Relaxed surfaces of GaAl3O6 (R-3)

Miller indices refer to the conventional cell with roughly a = 4.8 Å, c = 26.2 Å. A slab's termination, or an adsorbate's site, needn't be the most stable one. Unless it was free, the lattice is the bulk crystal's, which may come from another functional.

A (2-1-13) slab (30 Al, 10 Ga and 60 O atoms), relaxed in r2SCAN with the first 33 atoms held:
100
Lattice="8.3415 0 0 -1.3903 9.0698 0 0 0 25.62" pbc="T T F"
Al 4.171 3.79 11.032
Al 6.951 3.362 11.15
O -0.091 4.804 11.525
O 5.657 4.806 11.533
Al 1.39 1.735 11.598
O 1.342 7.133 11.613
Ga 4.171 1.186 11.749
O 2.776 4.848 11.685
O 4.331 7.184 11.801
O 6.839 7.207 11.881
Al 5.561 8.652 12.191
Al 0 8.209 12.313
O 0.112 0.585 12.622
O 2.62 0.607 12.703
O 4.175 2.943 12.818
Ga 2.781 6.606 12.754
O 5.609 0.658 12.89
Al 5.561 6.056 12.905
O 1.294 2.985 12.971
O 7.043 2.987 12.978
Al 0 4.43 13.353
Al 2.781 4.001 13.471
O 4.079 5.443 13.846
Al 5.561 2.374 13.919
O 1.486 5.446 13.854
O 5.513 7.772 13.935
O 6.947 5.488 14.007
Ga 0 1.825 14.071
O 0.16 7.824 14.122
O 2.668 7.846 14.202
Al 2.781 0.222 14.512
Al 4.171 8.848 14.634
O 4.283 1.224 14.944
O 1.209 6.005 6.826
O 4.272 5.731 7.233
O 6.702 5.755 7.266
Al -0.144 6.736 7.631
Al 5.49 7.126 7.583
O 6.976 8.143 7.617
Ga 3.997 0.046 7.752
Ga 2.565 5.625 7.902
O 4.239 8.387 8.032
O 1.077 8.356 8.11
O 4.365 1.732 8.204
O 1.482 1.951 8.235
O 7.328 1.682 8.38
Al 5.529 4.842 8.354
Ga 0.439 0.454 8.763
Al 2.93 2.717 8.926
Al 0.102 3.053 8.901
O 1.57 4.24 9.078
O 4.139 4.056 9.202
Al 5.905 1.188 9.322
O 6.955 4.147 9.327
O 5.469 6.475 9.364
O 0.122 6.504 9.482
O 2.656 6.589 9.552
Al 1.328 7.955 9.91
Al 4.161 7.609 10.031
O 2.837 8.996 10.236
O 5.355 8.993 10.354
O 1.398 0.041 10.455
Ga 6.952 5.968 10.467
O 0.078 2.43 10.59
Al 1.41 5.392 10.553
O 2.901 2.349 10.695
O 5.507 2.332 10.685
O 6.764 1.238 14.993
O 1.334 1.106 15.113
Ga 6.942 7.325 15.116
O 0.047 3.555 15.245
Al 1.409 6.697 15.192
O 3.017 3.649 15.251
O 5.588 3.642 15.464
Al 4.162 5.03 15.636
Al 7.083 4.75 15.701
O 5.69 6.036 16.166
O -0.036 6.142 16.156
O 2.791 6.142 16.26
O 1.325 8.529 16.345
Ga 3.624 2.299 16.388
O 4.246 8.54 16.449
O 6.735 8.399 16.696
Al 1.199 0.547 16.814
Al 6.699 0.878 16.77
Al 0.631 3.167 17.096
O -0.213 1.627 17.445
O 2.154 1.976 17.393
Al 5.68 3.522 17.444
Ga 2.787 7.863 17.398
O 5.305 1.845 17.477
O 7.279 4.15 17.467
O 4.132 4.293 17.56
Al 5.756 7.007 17.703
O 1.334 4.494 18.044
Al 2.849 5.494 18.047
Al 0.147 5.916 18.035
O 4.135 6.847 18.409
O 1.629 6.859 18.492
O 7.052 6.557 18.714
